Relaxed crystal structures

Ca3In2O6 (Pmc21), relaxed in HSE06:
{"group": "Pmc2_1", "cell": {"a": 3.214, "b": 10.916, "c": 16.638}, "sites": [["Ca", "2a", 0, 0.1089, 0.0007], ["Ca", "2a", 0, 0.1311, 0.3952], ["Ca", "2a", 0, 0.3718, 0.6918], ["Ca", "2b", 0.5, 0.1513, 0.1873], ["Ca", "2b", 0.5, 0.3411, 0.9027], ["Ca", "2b", 0.5, 0.3883, 0.5], ["In", "2a", 0, 0.0985, 0.7737], ["In", "2a", 0, 0.3811, 0.088], ["In", "2a", 0, 0.3984, 0.3105], ["In", "2b", 0.5, 0.1269, 0.5935], ["O", "2a", 0, 0.0002, 0.1397], ["O", "2a", 0, 0.1999, 0.879], ["O", "2a", 0, 0.255, 0.5594], ["O", "2a", 0, 0.2936, 0.2058], ["O", "2a", 0, 0.4664, 0.967], ["O", "2b", 0.5, 0.0406, 0.48], ["O", "2b", 0.5, 0.0316, 0.3011], ["O", "2b", 0.5, 0.2075, 0.7135], ["O", "2b", 0.5, 0.2489, 0.0514], ["O", "2b", 0.5, 0.2961, 0.3728], ["O", "2b", 0.5, 0.4711, 0.7922], ["O", "2b", 0.5, 0.491, 0.6198]]}

Ba3In2O5Te (P4/mmm), relaxed in HSE06:
{"group": "P4/mmm", "cell": {"a": 4.252, "c": 11.978}, "sites": [["Ba", "1a", 0, 0, 0], ["Ba", "2g", 0, 0, 0.3348], ["In", "2h", 0.5, 0.5, 0.1722], ["O", "1c", 0.5, 0.5, 0], ["O", "4i", 0, 0.5, 0.1948], ["Te", "1d", 0.5, 0.5, 0.5]]}

NaInGe2O6 (C2/c), relaxed in HSE06:
{"group": "C2/c", "cell": {"a": 10.288, "b": 9.215, "c": 5.635, "beta": 107.77}, "sites": [["Na", "4e", 0, 0.1995, 0.25], ["In", "4e", 0, 0.6006, 0.25], ["Ge", "8f", 0.2088, 0.0902, 0.7537], ["O", "8f", 0.1126, 0.4186, 0.1425], ["O", "8f", 0.1415, 0.0146, 0.9792], ["O", "8f", 0.1421, 0.2599, 0.672]]}

Ba3In2O6 (I4/mmm), relaxed in HSE06:
{"group": "I4/mmm", "cell": {"a": 4.193, "c": 21.635}, "sites": [["Ba", "2a", 0, 0, 0], ["Ba", "4e", 0, 0, 0.1832], ["In", "4e", 0, 0, 0.3971], ["O", "4e", 0, 0, 0.3014], ["O", "8g", 0, 0.5, 0.084]]}

Sr2In2O5 (Ima2), relaxed in HSE06:
{"group": "Ima2", "cell": {"a": 15.809, "b": 6.064, "c": 5.841}, "sites": [["Sr", "8c", 0.107, 0.0266, 0], ["In", "4a", 0, 0, 0.4852], ["In", "4b", 0.25, 0.5644, 0.0271], ["O", "4b", 0.25, 0.6188, 0.3832], ["O", "8c", 0.0162, 0.7443, 0.2386], ["O", "8c", 0.1389, 0.0784, 0.4419]]}
